Relaxed surfaces of NiCo3Si4 (R3)

Miller indices refer to the conventional cell with roughly a = 6.3 Å, c = 7.7 Å. A slab's termination, or an adsorbate's site, needn't be the most stable one. Unless it was free, the lattice is the bulk crystal's, which may come from another functional.

A (10-11) slab (9 Co, 3 Ni and 12 Si atoms), relaxed in r2SCAN with the first 8 atoms held:
24
Lattice="4.3986 0 0 -0.0126 4.3985 0 0 0 25.9308" pbc="T T F"
Co 2.827 2.86 11.409
Si 3.699 0.697 11.468
Co 1.534 0.64 12.335
Si 0.669 2.873 12.282
Co 3.751 1.57 13.632
Si 2.871 3.725 13.642
Si 1.515 1.519 14.491
Ni 0.628 3.76 14.522
Si 3.688 0.605 7.121
Co 2.875 2.804 7.185
Si 0.669 2.828 7.659
Co 1.523 0.602 7.982
Si 2.9 3.701 9.236
Co 3.784 1.54 9.282
Si 1.535 1.512 10.062
Ni 0.64 3.74 10.134
Co 2.803 2.879 15.793
Si 3.687 0.707 15.9
Co 1.53 0.677 16.676
Si 0.659 2.9 16.693
Co 3.691 1.623 17.999
Si 2.809 3.78 18.228
Ni 0.606 3.835 18.783
Si 1.463 1.631 18.856

A (01-12) slab (12 Co, 4 Ni and 16 Si atoms), relaxed in r2SCAN with the first 11 atoms held:
32
Lattice="4.3986 0 0 0 6.2116 0 0 0 26.0799" pbc="T T F"
Ni 0.653 0 11.335
Co 2.839 4.676 11.614
Si 0.681 4.066 12.24
Co 3.763 2.19 12.27
Si 1.527 1.546 12.841
Si 3.699 0 13.239
Si 2.884 3.705 13.804
Co 1.534 5.557 13.81
Ni 0.641 3.106 14.45
Co 2.827 1.57 14.729
Si 0.669 0.961 15.355
Si 3.776 6.06 7.081
Si 2.845 3.637 7.585
Co 1.604 5.513 7.67
Ni 0.601 3.153 8.25
Co 2.903 1.543 8.475
Si 0.728 0.99 8.947
Co 3.793 5.298 9.251
Si 1.545 4.63 9.731
Si 3.715 3.083 10.112
Si 2.905 0.606 10.662
Co 1.555 2.43 10.705
Co 3.762 5.321 15.371
Si 1.502 4.678 15.966
Si 3.686 3.117 16.349
Co 1.527 2.44 16.824
Si 2.893 0.573 17.085
Ni 0.649 0.045 17.633
Co 2.751 4.624 17.77
Co 3.774 2.23 18.418
Si 0.607 4.12 18.467
Si 1.566 1.786 19.028

A (11-23) slab (18 Co, 6 Ni and 24 Si atoms), relaxed in r2SCAN with the first 16 atoms held:
48
Lattice="4.3986 0 0 0.0126 9.8243 0 0 0 24.4674" pbc="T T F"
Si 1.527 6.802 10.949
Co 0.648 1.861 10.983
Co 1.584 9.12 11.149
Si 0.712 4.245 11.208
Si 2.884 2.652 11.32
Ni 3.77 7.574 11.371
Si 3.73 0.072 11.549
Co 2.878 5.047 11.542
Si 1.527 0.911 12.918
Co 0.66 5.794 12.953
Co 1.584 3.228 13.118
Si 0.724 8.178 13.177
Ni 3.77 1.683 13.34
Si 2.897 6.585 13.289
Si 3.742 4.005 13.519
Co 2.89 8.98 13.512
Si 1.563 8.788 7.014
Co 0.586 3.88 7.207
Co 1.541 1.221 7.316
Si 2.807 4.605 7.254
Si 0.616 6.189 7.277
Si 3.716 2.002 7.417
Ni 3.802 9.508 7.464
Co 2.8 6.984 7.646
Si 1.541 2.868 8.93
Co 0.606 7.74 9.057
Si 0.689 0.331 9.229
Co 1.562 5.187 9.226
Si 2.861 8.561 9.323
Ni 3.758 3.631 9.436
Si 3.709 5.928 9.535
Co 2.875 1.115 9.601
Si 1.528 4.872 14.929
Co 0.684 9.722 14.892
Co 1.618 7.17 15.041
Si 0.71 2.285 15.169
Si 2.904 0.68 15.272
Ni 3.79 5.611 15.283
Co 2.861 3.11 15.448
Si 3.799 7.937 15.537
Co 0.66 3.857 16.866
Co 1.643 1.297 16.982
Si 1.585 8.813 17.047
Si 0.709 6.246 17.2
Ni 3.821 9.572 17.214
Si 2.858 4.635 17.257
Co 2.885 6.964 17.298
Si 3.789 2.038 17.461

A (11-20) slab (12 Co, 4 Ni and 16 Si atoms), relaxed in r2SCAN with the first 14 atoms held:
32
Lattice="4.3986 0 0 0.0251 6.2293 0 0 0 26.0815" pbc="T T F"
Si 2.884 3.7 10.701
Co 1.584 5.589 10.725
Co 0.648 3.13 11.345
Co 2.865 1.556 11.607
Si 0.699 0.985 12.261
Ni 3.77 5.309 12.261
Si 1.527 4.664 12.86
Si 3.73 3.1 13.222
Si 2.871 0.586 13.807
Co 1.572 2.474 13.831
Co 0.635 0.015 14.451
Co 2.878 4.67 14.713
Ni 3.758 2.195 15.367
Si 0.712 4.099 15.367
Si 3.803 2.983 7.073
Si 2.835 0.525 7.589
Co 1.632 2.449 7.694
Co 0.585 0.094 8.312
Co 2.917 4.644 8.488
Si 0.75 4.149 8.972
Ni 3.773 2.22 9.241
Si 1.521 1.552 9.752
Si 3.734 6.189 10.102
Si 1.502 1.561 15.972
Si 3.747 6.191 16.333
Co 1.592 5.568 16.852
Si 2.897 3.671 17.101
Co 0.664 3.143 17.557
Co 2.832 1.498 17.735
Si 0.661 1.02 18.418
Ni 3.797 5.341 18.441
Si 1.566 4.774 19.031

A (3-1-21) slab (18 Co, 6 Ni and 24 Si atoms), relaxed in r2SCAN with the first 16 atoms held:
48
Lattice="4.3986 0 0 0.0377 9.8466 0 0 0 24.4675" pbc="T T F"
Si 2.871 0.068 10.94
Ni 3.77 5.038 10.962
Co 2.89 7.594 11.122
Si 3.73 2.639 11.177
Si 1.527 4.237 11.327
Co 0.673 9.171 11.371
Co 1.572 1.853 11.558
Si 0.724 6.846 11.563
Ni 3.758 1.103 12.927
Si 2.897 5.979 12.905
Co 2.878 3.659 13.087
Si 3.755 8.55 13.142
Si 1.515 0.302 13.292
Co 0.66 5.235 13.336
Si 0.712 2.91 13.528
Co 1.597 7.764 13.523
Si 2.87 7.898 6.997
Si 3.814 0.671 7.232
Ni 3.831 3.009 7.184
Si 1.594 2.27 7.273
Co 2.873 5.634 7.321
Si 0.7 4.919 7.477
Co 0.632 7.228 7.522
Co 1.662 9.748 7.653
Si 2.844 3.993 8.922
Ni 3.821 8.995 9.022
Co 2.871 1.681 9.193
Si 3.743 6.553 9.202
Si 1.564 8.172 9.342
Co 0.634 3.265 9.458
Si 0.718 0.966 9.553
Co 1.576 5.781 9.63
Si 2.903 2.023 14.914
Ni 3.761 7.036 14.876
Co 2.899 9.586 14.996
Si 3.765 4.614 15.13
Co 0.646 1.299 15.255
Si 1.531 6.24 15.269
Co 1.623 3.806 15.464
Si 0.724 8.82 15.508
Ni 3.825 3.067 16.869
Co 2.869 5.634 16.938
Si 2.907 7.923 17.126
Si 3.797 0.617 17.167
Si 1.608 2.245 17.227
Co 0.678 7.212 17.154
Co 1.66 9.806 17.254
Si 0.701 4.945 17.419
